Relaxed structures: Nb2Cd3As4

In Nb2Cd3As4, every As atom was replaced by P, Sb or Bi. Each began in the structure of Nb2Cd3As4, and the atoms and the lattice relaxed within its symmetry.

Nb2Cd3As4 (P-43m), unstable to distortion according to a learned potential, relaxed in PBEsol (VASP):
{"group": "P-43m", "cell": {"a": 5.976}, "sites": [["As", "4e", 0.2573, 0.2573, 0.2573], ["Cd", "3d", 0, 0, 0.5], ["Nb", "1a", 0, 0, 0], ["Nb", "1b", 0.5, 0.5, 0.5]]}

Nb2Cd3P4 (P-43m), relaxed in PBEsol (VASP):
{"group": "P-43m", "cell": {"a": 5.792}, "sites": [["Cd", "3d", 0, 0, 0.5], ["Nb", "1a", 0, 0, 0], ["Nb", "1b", 0.5, 0.5, 0.5], ["P", "4e", 0.2559, 0.2559, 0.2559]]}

Nb2Cd3Sb4 (P-43m), unstable to distortion according to a learned potential, relaxed in PBEsol (VASP):
{"group": "P-43m", "cell": {"a": 6.348}, "sites": [["Cd", "3d", 0, 0, 0.5], ["Nb", "1a", 0, 0, 0], ["Nb", "1b", 0.5, 0.5, 0.5], ["Sb", "4e", 0.2577, 0.2577, 0.2577]]}

Nb2Cd3Bi4 (P-43m), unstable to distortion according to a learned potential, relaxed in PBEsol (VASP):
{"group": "P-43m", "cell": {"a": 6.506}, "sites": [["Bi", "4e", 0.259, 0.259, 0.259], ["Cd", "3d", 0, 0, 0.5], ["Nb", "1a", 0, 0, 0], ["Nb", "1b", 0.5, 0.5, 0.5]]}

Nb2Cd3P4 (P-43m), held on the lattice of Nb2Cd3As4, relaxed in r2SCAN (VASP):
{"group": "P-43m", "cell": {"a": 6.022}, "sites": [["Cd", "3d", 0, 0, 0.5], ["Nb", "1a", 0, 0, 0], ["Nb", "1b", 0.5, 0.5, 0.5], ["P", "4e", 0.254, 0.254, 0.254]]}

Nb2Cd3P4 (P-43m), held on the lattice of Nb2Cd3As4, relaxed in PBEsol (VASP):
{"group": "P-43m", "cell": {"a": 5.976}, "sites": [["Cd", "3d", 0, 0, 0.5], ["Nb", "1a", 0, 0, 0], ["Nb", "1b", 0.5, 0.5, 0.5], ["P", "4e", 0.2545, 0.2545, 0.2545]]}
